Relaxed structures from a DFT study of an adlayer of atomic H on Mo/N-terminated β-Mo2N(001)

They can include metastable forms and reference structures, such as a clean host or a free molecule. Learned potentials proposed many of the starting structures, and made any amorphous part.

A slab (HMo72N36), relaxed in rev-vdW-DF2 with the first 72 atoms held:
109
Lattice="12.0037 0 0 -3.0009 9.0027 0 0 0 25" pbc="T T F"
Mo 1.511 1.5 6
Mo 7.512 1.5 6
Mo -1.49 4.501 6
Mo 4.511 4.501 6
Mo 1.51 7.502 6
Mo 7.512 7.502 6
N 0.01 0 6.094
N 6.012 0 6.094
N 3.011 3.001 6.094
N 9.013 3.001 6.094
N 0.01 6.002 6.094
N 6.012 6.002 6.094
Mo 4.511 1.5 6.188
Mo 10.513 1.5 6.188
Mo 1.511 4.501 6.188
Mo 7.512 4.501 6.188
Mo -1.49 7.502 6.188
Mo 4.511 7.502 6.188
Mo 3.011 0 7.997
Mo 9.013 0 7.997
Mo 0.01 3.001 7.997
Mo 6.012 3.001 7.997
Mo 3.011 6.002 7.997
Mo 9.013 6.002 7.997
N 1.511 1.5 8.091
N 7.512 1.5 8.091
N -1.49 4.501 8.091
N 4.511 4.501 8.091
N 1.51 7.502 8.091
N 7.512 7.502 8.091
Mo 0.01 0 8.185
Mo 6.012 0 8.185
Mo 3.011 3.001 8.185
Mo 9.013 3.001 8.185
Mo 0.01 6.002 8.185
Mo 6.012 6.002 8.185
Mo 4.511 1.5 9.993
Mo 10.513 1.5 9.993
Mo 1.511 4.501 9.993
Mo 7.512 4.501 9.993
Mo -1.49 7.502 9.993
Mo 4.511 7.502 9.993
N 3.011 0 10.088
N 9.013 0 10.088
N 0.01 3.001 10.088
N 6.012 3.001 10.088
N 3.011 6.002 10.088
N 9.013 6.002 10.088
Mo 1.511 1.5 10.182
Mo 7.512 1.5 10.182
Mo -1.49 4.501 10.182
Mo 4.511 4.501 10.182
Mo 1.51 7.502 10.182
Mo 7.512 7.502 10.182
Mo 0.01 0 11.99
Mo 6.012 0 11.99
Mo 3.011 3.001 11.99
Mo 9.013 3.001 11.99
Mo 0.01 6.002 11.99
Mo 6.012 6.002 11.99
N 4.511 1.5 12.084
N 10.513 1.5 12.084
N 1.511 4.501 12.084
N 7.512 4.501 12.084
N -1.49 7.502 12.084
N 4.511 7.502 12.084
Mo 3.011 0 12.178
Mo 9.013 0 12.178
Mo 0.01 3.001 12.178
Mo 6.012 3.001 12.178
Mo 3.011 6.002 12.178
Mo 9.013 6.002 12.178
N 9.013 3.001 14.044
N 6.013 0.001 14.091
Mo 1.501 1.507 14.133
N 3.011 3.001 14.052
Mo 4.52 4.495 14.134
N 0.008 6.001 14.091
N 6.011 6.003 14.058
Mo 1.51 7.502 14.1
N -2.99 9.002 14.058
Mo 7.518 1.508 14.151
Mo -1.496 4.494 14.151
Mo 7.512 7.503 14.159
Mo 4.513 1.495 14.263
Mo 10.518 1.504 14.267
Mo 1.509 4.507 14.263
Mo 7.508 4.498 14.267
Mo -1.481 7.504 14.263
Mo 4.503 7.5 14.263
Mo 9.006 0.007 15.977
Mo 0.01 3.008 15.979
Mo 3.011 3.001 16.047
Mo 6.012 2.994 15.979
Mo 9.013 3.001 16.049
Mo 9.019 5.995 15.977
Mo 2.935 6.074 15.966
Mo 0.085 8.931 15.966
Mo 0.004 0.025 16.055
Mo 6.019 5.976 16.055
Mo 0.097 6.092 16.093
Mo 2.925 8.911 16.093
N 1.549 1.467 16.291
N 7.479 1.476 16.29
N -1.458 4.527 16.29
N 4.472 4.535 16.291
N 7.512 7.502 16.314
N 1.51 7.503 16.979
H 1.51 7.503 18.017

A slab (H4Mo72N36), relaxed in rev-vdW-DF2 with the first 72 atoms held:
112
Lattice="12.0037 0 0 -3.0009 9.0027 0 0 0 25" pbc="T T F"
Mo 1.511 1.5 6
Mo 7.512 1.5 6
Mo -1.49 4.501 6
Mo 4.511 4.501 6
Mo 1.51 7.502 6
Mo 7.512 7.502 6
N 0.01 0 6.094
N 6.012 0 6.094
N 3.011 3.001 6.094
N 9.013 3.001 6.094
N 0.01 6.002 6.094
N 6.012 6.002 6.094
Mo 4.511 1.5 6.188
Mo 10.513 1.5 6.188
Mo 1.511 4.501 6.188
Mo 7.512 4.501 6.188
Mo -1.49 7.502 6.188
Mo 4.511 7.502 6.188
Mo 3.011 0 7.997
Mo 9.013 0 7.997
Mo 0.01 3.001 7.997
Mo 6.012 3.001 7.997
Mo 3.011 6.002 7.997
Mo 9.013 6.002 7.997
N 1.511 1.5 8.091
N 7.512 1.5 8.091
N -1.49 4.501 8.091
N 4.511 4.501 8.091
N 1.51 7.502 8.091
N 7.512 7.502 8.091
Mo 0.01 0 8.185
Mo 6.012 0 8.185
Mo 3.011 3.001 8.185
Mo 9.013 3.001 8.185
Mo 0.01 6.002 8.185
Mo 6.012 6.002 8.185
Mo 4.511 1.5 9.993
Mo 10.513 1.5 9.993
Mo 1.511 4.501 9.993
Mo 7.512 4.501 9.993
Mo -1.49 7.502 9.993
Mo 4.511 7.502 9.993
N 3.011 0 10.088
N 9.013 0 10.088
N 0.01 3.001 10.088
N 6.012 3.001 10.088
N 3.011 6.002 10.088
N 9.013 6.002 10.088
Mo 1.511 1.5 10.182
Mo 7.512 1.5 10.182
Mo -1.49 4.501 10.182
Mo 4.511 4.501 10.182
Mo 1.51 7.502 10.182
Mo 7.512 7.502 10.182
Mo 0.01 0 11.99
Mo 6.012 0 11.99
Mo 3.011 3.001 11.99
Mo 9.013 3.001 11.99
Mo 0.01 6.002 11.99
Mo 6.012 6.002 11.99
N 4.511 1.5 12.084
N 10.513 1.5 12.084
N 1.511 4.501 12.084
N 7.512 4.501 12.084
N -1.49 7.502 12.084
N 4.511 7.502 12.084
Mo 3.011 0 12.178
Mo 9.013 0 12.178
Mo 0.01 3.001 12.178
Mo 6.012 3.001 12.178
Mo 3.011 6.002 12.178
Mo 9.013 6.002 12.178
N 0.003 0.008 14.057
N 3.011 3.001 14.057
N 9.013 3.001 14.055
N 0.008 6.008 14.058
N 6.019 5.995 14.058
Mo 1.512 7.503 14.139
N 3.015 8.999 14.057
Mo 1.505 1.505 14.15
Mo 4.529 1.515 14.217
Mo 7.51 1.499 14.158
Mo -1.489 4.506 14.157
Mo 1.496 4.487 14.217
Mo 4.514 4.501 14.152
Mo -1.505 7.491 14.22
Mo 4.524 7.51 14.22
Mo 7.513 7.502 14.157
Mo 10.515 1.506 14.261
Mo 7.512 4.497 14.261
Mo 3.013 0.005 16.049
Mo 0.015 3.011 16.017
Mo 6.006 2.991 16.017
Mo 9.016 6.009 16.018
Mo 6.008 8.996 16.017
Mo 6.021 0.011 16.064
Mo 3.013 3.001 16.063
Mo 9.014 2.999 16.052
Mo 0.003 5.989 16.064
Mo 3.01 5.999 16.05
Mo 5.988 6.03 16.06
Mo -2.967 8.974 16.059
N 1.489 1.505 16.297
N 7.533 1.515 16.317
N 4.533 4.496 16.299
N 10.492 4.486 16.316
N 1.51 7.503 16.268
N 7.512 7.503 16.314
H 4.475 1.466 16.359
H 1.549 4.535 16.361
H -1.446 7.525 16.376
H 4.469 7.477 16.374

A slab (H4Mo72N36), relaxed in rev-vdW-DF2 with the first 72 atoms held:
112
Lattice="12.0037 0 0 -3.0009 9.0027 0 0 0 25" pbc="T T F"
Mo 1.511 1.5 6
Mo 7.512 1.5 6
Mo -1.49 4.501 6
Mo 4.511 4.501 6
Mo 1.51 7.502 6
Mo 7.512 7.502 6
N 0.01 0 6.094
N 6.012 0 6.094
N 3.011 3.001 6.094
N 9.013 3.001 6.094
N 0.01 6.002 6.094
N 6.012 6.002 6.094
Mo 4.511 1.5 6.188
Mo 10.513 1.5 6.188
Mo 1.511 4.501 6.188
Mo 7.512 4.501 6.188
Mo -1.49 7.502 6.188
Mo 4.511 7.502 6.188
Mo 3.011 0 7.997
Mo 9.013 0 7.997
Mo 0.01 3.001 7.997
Mo 6.012 3.001 7.997
Mo 3.011 6.002 7.997
Mo 9.013 6.002 7.997
N 1.511 1.5 8.091
N 7.512 1.5 8.091
N -1.49 4.501 8.091
N 4.511 4.501 8.091
N 1.51 7.502 8.091
N 7.512 7.502 8.091
Mo 0.01 0 8.185
Mo 6.012 0 8.185
Mo 3.011 3.001 8.185
Mo 9.013 3.001 8.185
Mo 0.01 6.002 8.185
Mo 6.012 6.002 8.185
Mo 4.511 1.5 9.993
Mo 10.513 1.5 9.993
Mo 1.511 4.501 9.993
Mo 7.512 4.501 9.993
Mo -1.49 7.502 9.993
Mo 4.511 7.502 9.993
N 3.011 0 10.088
N 9.013 0 10.088
N 0.01 3.001 10.088
N 6.012 3.001 10.088
N 3.011 6.002 10.088
N 9.013 6.002 10.088
Mo 1.511 1.5 10.182
Mo 7.512 1.5 10.182
Mo -1.49 4.501 10.182
Mo 4.511 4.501 10.182
Mo 1.51 7.502 10.182
Mo 7.512 7.502 10.182
Mo 0.01 0 11.99
Mo 6.012 0 11.99
Mo 3.011 3.001 11.99
Mo 9.013 3.001 11.99
Mo 0.01 6.002 11.99
Mo 6.012 6.002 11.99
N 4.511 1.5 12.084
N 10.513 1.5 12.084
N 1.511 4.501 12.084
N 7.512 4.501 12.084
N -1.49 7.502 12.084
N 4.511 7.502 12.084
Mo 3.011 0 12.178
Mo 9.013 0 12.178
Mo 0.01 3.001 12.178
Mo 6.012 3.001 12.178
Mo 3.011 6.002 12.178
Mo 9.013 6.002 12.178
N 0.009 -0.001 14.061
N 3.009 3.003 14.056
N 9.014 3.001 14.061
Mo 4.527 4.487 14.14
N 0.012 5.997 14.057
N 6.01 6.006 14.057
Mo 1.495 7.517 14.14
N 3.012 9.001 14.057
Mo 1.511 1.499 14.153
Mo 4.512 1.5 14.222
Mo 7.511 1.503 14.154
Mo -1.494 4.504 14.158
Mo 7.51 4.498 14.22
Mo -1.488 7.506 14.221
Mo 7.516 7.5 14.159
Mo 10.514 1.501 14.261
Mo 1.494 4.486 14.253
Mo 4.528 7.518 14.253
Mo 9.016 0.001 15.991
Mo 0.007 3 15.991
Mo 6.011 3.004 16.04
Mo 3.01 6.002 16.025
Mo 9.013 6.002 16.046
Mo 0.011 8.999 16.041
Mo 5.984 0.035 16.053
Mo 3.039 2.966 16.053
Mo 8.981 3.031 16.061
Mo -0.029 6.033 16.053
Mo 6.052 5.971 16.053
Mo -2.959 8.973 16.061
N 1.494 1.518 16.313
N 7.529 1.483 16.313
N -1.48 4.487 16.316
N 4.516 4.499 16.277
N 1.507 7.505 16.276
N 7.502 7.517 16.316
H 4.511 1.5 16.408
H 7.516 4.507 16.414
H -1.493 7.497 16.414
H 3.011 6.001 17.758

A slab (H4Mo72N36), relaxed in rev-vdW-DF2 with the first 72 atoms held:
112
Lattice="12.0037 0 0 -3.0009 9.0027 0 0 0 25" pbc="T T F"
Mo 1.511 1.5 6
Mo 7.512 1.5 6
Mo -1.49 4.501 6
Mo 4.511 4.501 6
Mo 1.51 7.502 6
Mo 7.512 7.502 6
N 0.01 0 6.094
N 6.012 0 6.094
N 3.011 3.001 6.094
N 9.013 3.001 6.094
N 0.01 6.002 6.094
N 6.012 6.002 6.094
Mo 4.511 1.5 6.188
Mo 10.513 1.5 6.188
Mo 1.511 4.501 6.188
Mo 7.512 4.501 6.188
Mo -1.49 7.502 6.188
Mo 4.511 7.502 6.188
Mo 3.011 0 7.997
Mo 9.013 0 7.997
Mo 0.01 3.001 7.997
Mo 6.012 3.001 7.997
Mo 3.011 6.002 7.997
Mo 9.013 6.002 7.997
N 1.511 1.5 8.091
N 7.512 1.5 8.091
N -1.49 4.501 8.091
N 4.511 4.501 8.091
N 1.51 7.502 8.091
N 7.512 7.502 8.091
Mo 0.01 0 8.185
Mo 6.012 0 8.185
Mo 3.011 3.001 8.185
Mo 9.013 3.001 8.185
Mo 0.01 6.002 8.185
Mo 6.012 6.002 8.185
Mo 4.511 1.5 9.993
Mo 10.513 1.5 9.993
Mo 1.511 4.501 9.993
Mo 7.512 4.501 9.993
Mo -1.49 7.502 9.993
Mo 4.511 7.502 9.993
N 3.011 0 10.088
N 9.013 0 10.088
N 0.01 3.001 10.088
N 6.012 3.001 10.088
N 3.011 6.002 10.088
N 9.013 6.002 10.088
Mo 1.511 1.5 10.182
Mo 7.512 1.5 10.182
Mo -1.49 4.501 10.182
Mo 4.511 4.501 10.182
Mo 1.51 7.502 10.182
Mo 7.512 7.502 10.182
Mo 0.01 0 11.99
Mo 6.012 0 11.99
Mo 3.011 3.001 11.99
Mo 9.013 3.001 11.99
Mo 0.01 6.002 11.99
Mo 6.012 6.002 11.99
N 4.511 1.5 12.084
N 10.513 1.5 12.084
N 1.511 4.501 12.084
N 7.512 4.501 12.084
N -1.49 7.502 12.084
N 4.511 7.502 12.084
Mo 3.011 0 12.178
Mo 9.013 0 12.178
Mo 0.01 3.001 12.178
Mo 6.012 3.001 12.178
Mo 3.011 6.002 12.178
Mo 9.013 6.002 12.178
N 0.01 0 14.059
N 6.012 0 14.059
Mo 1.506 1.503 14.15
Mo 7.508 1.503 14.15
N 3.007 3.003 14.056
N 9.009 3.003 14.056
N 0.014 6 14.057
N 6.016 6 14.057
Mo 1.515 7.499 14.15
Mo 7.517 7.499 14.15
Mo 4.535 1.522 14.219
Mo 10.536 1.521 14.219
Mo -1.491 4.501 14.157
Mo 4.511 4.501 14.157
Mo -1.513 7.481 14.219
Mo 4.488 7.481 14.219
Mo 1.51 4.501 14.258
Mo 7.512 4.502 14.258
Mo 0.009 3.005 16.018
Mo 6.011 3.005 16.018
Mo 3.011 5.998 16.018
Mo 9.013 5.998 16.018
Mo 0.011 0 16.066
Mo 3.011 0 16.052
Mo 6.012 0 16.066
Mo 9.012 0 16.052
Mo 3.049 2.979 16.057
Mo 9.051 2.979 16.057
Mo -0.028 6.022 16.058
Mo 5.974 6.023 16.058
N 1.51 1.523 16.293
N 7.512 1.523 16.293
N -1.491 4.501 16.32
N 4.511 4.502 16.32
N 1.51 7.48 16.292
N 7.512 7.48 16.292
H 4.481 1.436 16.379
H 10.482 1.435 16.379
H -1.46 7.567 16.379
H 4.542 7.567 16.38

A slab (H4Mo72N36), relaxed in rev-vdW-DF2 with the first 72 atoms held:
112
Lattice="12.0037 0 0 -3.0009 9.0027 0 0 0 25" pbc="T T F"
Mo 1.511 1.5 6
Mo 7.512 1.5 6
Mo -1.49 4.501 6
Mo 4.511 4.501 6
Mo 1.51 7.502 6
Mo 7.512 7.502 6
N 0.01 0 6.094
N 6.012 0 6.094
N 3.011 3.001 6.094
N 9.013 3.001 6.094
N 0.01 6.002 6.094
N 6.012 6.002 6.094
Mo 4.511 1.5 6.188
Mo 10.513 1.5 6.188
Mo 1.511 4.501 6.188
Mo 7.512 4.501 6.188
Mo -1.49 7.502 6.188
Mo 4.511 7.502 6.188
Mo 3.011 0 7.997
Mo 9.013 0 7.997
Mo 0.01 3.001 7.997
Mo 6.012 3.001 7.997
Mo 3.011 6.002 7.997
Mo 9.013 6.002 7.997
N 1.511 1.5 8.091
N 7.512 1.5 8.091
N -1.49 4.501 8.091
N 4.511 4.501 8.091
N 1.51 7.502 8.091
N 7.512 7.502 8.091
Mo 0.01 0 8.185
Mo 6.012 0 8.185
Mo 3.011 3.001 8.185
Mo 9.013 3.001 8.185
Mo 0.01 6.002 8.185
Mo 6.012 6.002 8.185
Mo 4.511 1.5 9.993
Mo 10.513 1.5 9.993
Mo 1.511 4.501 9.993
Mo 7.512 4.501 9.993
Mo -1.49 7.502 9.993
Mo 4.511 7.502 9.993
N 3.011 0 10.088
N 9.013 0 10.088
N 0.01 3.001 10.088
N 6.012 3.001 10.088
N 3.011 6.002 10.088
N 9.013 6.002 10.088
Mo 1.511 1.5 10.182
Mo 7.512 1.5 10.182
Mo -1.49 4.501 10.182
Mo 4.511 4.501 10.182
Mo 1.51 7.502 10.182
Mo 7.512 7.502 10.182
Mo 0.01 0 11.99
Mo 6.012 0 11.99
Mo 3.011 3.001 11.99
Mo 9.013 3.001 11.99
Mo 0.01 6.002 11.99
Mo 6.012 6.002 11.99
N 4.511 1.5 12.084
N 10.513 1.5 12.084
N 1.511 4.501 12.084
N 7.512 4.501 12.084
N -1.49 7.502 12.084
N 4.511 7.502 12.084
Mo 3.011 0 12.178
Mo 9.013 0 12.178
Mo 0.01 3.001 12.178
Mo 6.012 3.001 12.178
Mo 3.011 6.002 12.178
Mo 9.013 6.002 12.178
N 0.006 0.001 14.061
N 3.007 3.002 14.055
N 9.012 3.001 14.057
Mo 4.529 4.484 14.139
N 0.012 5.998 14.057
N 6.017 5.997 14.056
Mo 1.497 7.516 14.136
N 3.011 9 14.059
Mo 1.508 1.498 14.152
Mo 4.524 1.515 14.22
Mo 7.511 1.5 14.152
Mo -1.491 4.502 14.162
Mo -1.5 7.496 14.221
Mo 4.533 7.521 14.211
Mo 7.513 7.503 14.157
Mo 10.525 1.514 14.264
Mo 1.489 4.482 14.255
Mo 7.508 4.491 14.261
Mo 0.006 3.006 15.992
Mo 6.005 2.992 16.017
Mo 9.012 6.006 16.015
Mo 6.007 8.993 16.009
Mo 6.016 0.019 16.059
Mo 3.039 2.975 16.051
Mo 9.015 3.013 16.054
Mo -0.036 6.022 16.055
Mo 2.996 5.981 16.054
Mo 6.002 6.019 16.052
Mo -2.961 8.979 16.062
Mo 0.007 8.998 16.051
N 1.49 1.526 16.312
N 7.539 1.515 16.313
N -1.498 4.49 16.332
N 4.534 4.484 16.282
N 1.496 7.501 16.263
H 4.468 7.482 16.334
N 7.516 7.503 16.315
H 4.488 1.443 16.377
H -1.456 7.541 16.412
H 2.896 5.888 17.78

A slab (H6Mo72N36), relaxed in rev-vdW-DF2 with the first 72 atoms held:
114
Lattice="12.0037 0 0 -3.0009 9.0027 0 0 0 25" pbc="T T F"
Mo 1.511 1.5 6
Mo 7.512 1.5 6
Mo -1.49 4.501 6
Mo 4.511 4.501 6
Mo 1.51 7.502 6
Mo 7.512 7.502 6
N 0.01 0 6.094
N 6.012 0 6.094
N 3.011 3.001 6.094
N 9.013 3.001 6.094
N 0.01 6.002 6.094
N 6.012 6.002 6.094
Mo 4.511 1.5 6.188
Mo 10.513 1.5 6.188
Mo 1.511 4.501 6.188
Mo 7.512 4.501 6.188
Mo -1.49 7.502 6.188
Mo 4.511 7.502 6.188
Mo 3.011 0 7.997
Mo 9.013 0 7.997
Mo 0.01 3.001 7.997
Mo 6.012 3.001 7.997
Mo 3.011 6.002 7.997
Mo 9.013 6.002 7.997
N 1.511 1.5 8.091
N 7.512 1.5 8.091
N -1.49 4.501 8.091
N 4.511 4.501 8.091
N 1.51 7.502 8.091
N 7.512 7.502 8.091
Mo 0.01 0 8.185
Mo 6.012 0 8.185
Mo 3.011 3.001 8.185
Mo 9.013 3.001 8.185
Mo 0.01 6.002 8.185
Mo 6.012 6.002 8.185
Mo 4.511 1.5 9.993
Mo 10.513 1.5 9.993
Mo 1.511 4.501 9.993
Mo 7.512 4.501 9.993
Mo -1.49 7.502 9.993
Mo 4.511 7.502 9.993
N 3.011 0 10.088
N 9.013 0 10.088
N 0.01 3.001 10.088
N 6.012 3.001 10.088
N 3.011 6.002 10.088
N 9.013 6.002 10.088
Mo 1.511 1.5 10.182
Mo 7.512 1.5 10.182
Mo -1.49 4.501 10.182
Mo 4.511 4.501 10.182
Mo 1.51 7.502 10.182
Mo 7.512 7.502 10.182
Mo 0.01 0 11.99
Mo 6.012 0 11.99
Mo 3.011 3.001 11.99
Mo 9.013 3.001 11.99
Mo 0.01 6.002 11.99
Mo 6.012 6.002 11.99
N 4.511 1.5 12.084
N 10.513 1.5 12.084
N 1.511 4.501 12.084
N 7.512 4.501 12.084
N -1.49 7.502 12.084
N 4.511 7.502 12.084
Mo 3.011 0 12.178
Mo 9.013 0 12.178
Mo 0.01 3.001 12.178
Mo 6.012 3.001 12.178
Mo 3.011 6.002 12.178
Mo 9.013 6.002 12.178
N 0.015 0.001 14.065
N 6.017 0.001 14.065
N 3.016 3.002 14.064
N 9.018 3.002 14.065
N 0.015 6.003 14.064
N 6.017 6.002 14.065
Mo 1.502 1.528 14.159
Mo 4.571 1.53 14.223
Mo 7.503 1.528 14.16
Mo 10.573 1.53 14.223
Mo -1.5 4.529 14.16
Mo 1.57 4.531 14.223
Mo 4.502 4.529 14.16
Mo 7.572 4.531 14.223
Mo -1.431 7.532 14.223
Mo 1.501 7.53 14.16
Mo 4.571 7.532 14.223
Mo 7.503 7.53 14.161
Mo -0.072 2.937 16.038
Mo 5.929 2.938 16.038
Mo 2.928 5.939 16.038
Mo 8.931 5.938 16.038
Mo -0.073 8.939 16.038
Mo 5.929 8.939 16.039
Mo 3.142 2.951 16.076
Mo 9.144 2.951 16.077
Mo 0.142 5.952 16.076
Mo 6.144 5.952 16.076
Mo -2.86 8.952 16.077
Mo 3.143 8.953 16.076
N 1.527 1.576 16.277
N 7.529 1.576 16.278
N -1.473 4.577 16.278
N 4.528 4.578 16.278
N 1.527 7.579 16.277
N 7.529 7.578 16.279
H 10.536 2.128 17.149
H 7.535 5.127 17.147
H 4.534 8.132 17.15
H 4.534 2.131 17.151
H 1.534 5.133 17.152
H -1.467 8.134 17.152

A slab (H6Mo72N36), relaxed in rev-vdW-DF2 with the first 72 atoms held:
114
Lattice="12.0037 0 0 -3.0009 9.0027 0 0 0 25" pbc="T T F"
Mo 1.511 1.5 6
Mo 7.512 1.5 6
Mo -1.49 4.501 6
Mo 4.511 4.501 6
Mo 1.51 7.502 6
Mo 7.512 7.502 6
N 0.01 0 6.094
N 6.012 0 6.094
N 3.011 3.001 6.094
N 9.013 3.001 6.094
N 0.01 6.002 6.094
N 6.012 6.002 6.094
Mo 4.511 1.5 6.188
Mo 10.513 1.5 6.188
Mo 1.511 4.501 6.188
Mo 7.512 4.501 6.188
Mo -1.49 7.502 6.188
Mo 4.511 7.502 6.188
Mo 3.011 0 7.997
Mo 9.013 0 7.997
Mo 0.01 3.001 7.997
Mo 6.012 3.001 7.997
Mo 3.011 6.002 7.997
Mo 9.013 6.002 7.997
N 1.511 1.5 8.091
N 7.512 1.5 8.091
N -1.49 4.501 8.091
N 4.511 4.501 8.091
N 1.51 7.502 8.091
N 7.512 7.502 8.091
Mo 0.01 0 8.185
Mo 6.012 0 8.185
Mo 3.011 3.001 8.185
Mo 9.013 3.001 8.185
Mo 0.01 6.002 8.185
Mo 6.012 6.002 8.185
Mo 4.511 1.5 9.993
Mo 10.513 1.5 9.993
Mo 1.511 4.501 9.993
Mo 7.512 4.501 9.993
Mo -1.49 7.502 9.993
Mo 4.511 7.502 9.993
N 3.011 0 10.088
N 9.013 0 10.088
N 0.01 3.001 10.088
N 6.012 3.001 10.088
N 3.011 6.002 10.088
N 9.013 6.002 10.088
Mo 1.511 1.5 10.182
Mo 7.512 1.5 10.182
Mo -1.49 4.501 10.182
Mo 4.511 4.501 10.182
Mo 1.51 7.502 10.182
Mo 7.512 7.502 10.182
Mo 0.01 0 11.99
Mo 6.012 0 11.99
Mo 3.011 3.001 11.99
Mo 9.013 3.001 11.99
Mo 0.01 6.002 11.99
Mo 6.012 6.002 11.99
N 4.511 1.5 12.084
N 10.513 1.5 12.084
N 1.511 4.501 12.084
N 7.512 4.501 12.084
N -1.49 7.502 12.084
N 4.511 7.502 12.084
Mo 3.011 0 12.178
Mo 9.013 0 12.178
Mo 0.01 3.001 12.178
Mo 6.012 3.001 12.178
Mo 3.011 6.002 12.178
Mo 9.013 6.002 12.178
N 0.011 0.001 14.057
N 6.013 0 14.056
N 3.012 3.002 14.057
N 9.013 3.001 14.057
N 0.01 6.003 14.057
N 6.013 6.002 14.056
Mo 1.511 1.501 14.152
Mo 4.511 1.501 14.216
Mo 7.513 1.501 14.152
Mo 10.513 1.5 14.217
Mo -1.49 4.501 14.152
Mo 1.509 4.5 14.216
Mo 4.513 4.501 14.151
Mo 7.513 4.502 14.217
Mo -1.49 7.504 14.216
Mo 1.51 7.503 14.151
Mo 4.512 7.503 14.216
Mo 7.512 7.504 14.152
Mo 0.009 3 16.049
Mo 3.011 6.002 16.05
Mo 0.009 0.002 16.063
Mo 3.011 0.002 16.052
Mo 6.01 0.002 16.063
Mo 9.015 0.001 16.052
Mo 3.012 3 16.063
Mo 6.012 3.001 16.051
Mo 9.014 3 16.064
Mo 0.011 6.002 16.064
Mo 6.013 6.002 16.063
Mo 9.013 6.002 16.051
N 1.511 1.501 16.294
N 7.512 1.501 16.294
N -1.489 4.502 16.294
H 1.512 4.502 16.346
N 4.511 4.502 16.293
H 7.513 4.502 16.346
H -1.49 7.502 16.344
N 1.511 7.503 16.294
H 4.512 7.505 16.344
N 7.513 7.502 16.294
H 4.51 1.5 16.354
H 10.512 1.499 16.351

A slab (H6Mo72N36), relaxed in rev-vdW-DF2 with the first 72 atoms held:
114
Lattice="12.0037 0 0 -3.0009 9.0027 0 0 0 25" pbc="T T F"
Mo 1.511 1.5 6
Mo 7.512 1.5 6
Mo -1.49 4.501 6
Mo 4.511 4.501 6
Mo 1.51 7.502 6
Mo 7.512 7.502 6
N 0.01 0 6.094
N 6.012 0 6.094
N 3.011 3.001 6.094
N 9.013 3.001 6.094
N 0.01 6.002 6.094
N 6.012 6.002 6.094
Mo 4.511 1.5 6.188
Mo 10.513 1.5 6.188
Mo 1.511 4.501 6.188
Mo 7.512 4.501 6.188
Mo -1.49 7.502 6.188
Mo 4.511 7.502 6.188
Mo 3.011 0 7.997
Mo 9.013 0 7.997
Mo 0.01 3.001 7.997
Mo 6.012 3.001 7.997
Mo 3.011 6.002 7.997
Mo 9.013 6.002 7.997
N 1.511 1.5 8.091
N 7.512 1.5 8.091
N -1.49 4.501 8.091
N 4.511 4.501 8.091
N 1.51 7.502 8.091
N 7.512 7.502 8.091
Mo 0.01 0 8.185
Mo 6.012 0 8.185
Mo 3.011 3.001 8.185
Mo 9.013 3.001 8.185
Mo 0.01 6.002 8.185
Mo 6.012 6.002 8.185
Mo 4.511 1.5 9.993
Mo 10.513 1.5 9.993
Mo 1.511 4.501 9.993
Mo 7.512 4.501 9.993
Mo -1.49 7.502 9.993
Mo 4.511 7.502 9.993
N 3.011 0 10.088
N 9.013 0 10.088
N 0.01 3.001 10.088
N 6.012 3.001 10.088
N 3.011 6.002 10.088
N 9.013 6.002 10.088
Mo 1.511 1.5 10.182
Mo 7.512 1.5 10.182
Mo -1.49 4.501 10.182
Mo 4.511 4.501 10.182
Mo 1.51 7.502 10.182
Mo 7.512 7.502 10.182
Mo 0.01 0 11.99
Mo 6.012 0 11.99
Mo 3.011 3.001 11.99
Mo 9.013 3.001 11.99
Mo 0.01 6.002 11.99
Mo 6.012 6.002 11.99
N 4.511 1.5 12.084
N 10.513 1.5 12.084
N 1.511 4.501 12.084
N 7.512 4.501 12.084
N -1.49 7.502 12.084
N 4.511 7.502 12.084
Mo 3.011 0 12.178
Mo 9.013 0 12.178
Mo 0.01 3.001 12.178
Mo 6.012 3.001 12.178
Mo 3.011 6.002 12.178
Mo 9.013 6.002 12.178
Mo 1.503 1.519 14.133
N 3.018 3.001 14.062
N 9.02 3.003 14.056
N 0.014 6.004 14.063
N 6.023 5.996 14.068
N -2.988 9.001 14.062
N 3.021 9 14.062
Mo 4.568 1.523 14.221
Mo 7.503 1.514 14.16
Mo 10.562 1.529 14.216
Mo -1.501 4.537 14.17
Mo 1.55 4.51 14.226
Mo 4.499 4.527 14.169
Mo 7.569 4.53 14.233
Mo -1.428 7.534 14.223
Mo 1.502 7.529 14.156
Mo 4.556 7.508 14.217
Mo 7.502 7.534 14.159
Mo 5.931 2.938 16.036
Mo -0.006 2.994 16.009
Mo 2.931 5.945 16.039
Mo 8.936 5.929 16.049
Mo -0.084 8.941 16.035
Mo 3.151 2.958 16.074
Mo 9.091 2.971 16.05
Mo 0.125 5.929 16.075
Mo 6.125 5.952 16.08
Mo 3.148 8.939 16.073
Mo -2.891 8.973 16.08
Mo 5.951 8.956 16.073
N 1.527 1.585 16.245
H 10.5 1.426 16.34
N 7.519 1.565 16.285
N -1.478 4.533 16.314
N 4.527 4.574 16.291
N 7.533 7.549 16.266
N 1.51 7.57 16.27
H 4.53 2.115 17.132
H 1.505 5.081 17.11
H 7.534 5.128 17.143
H 4.542 8.067 17.097
H -1.494 8.186 17.168
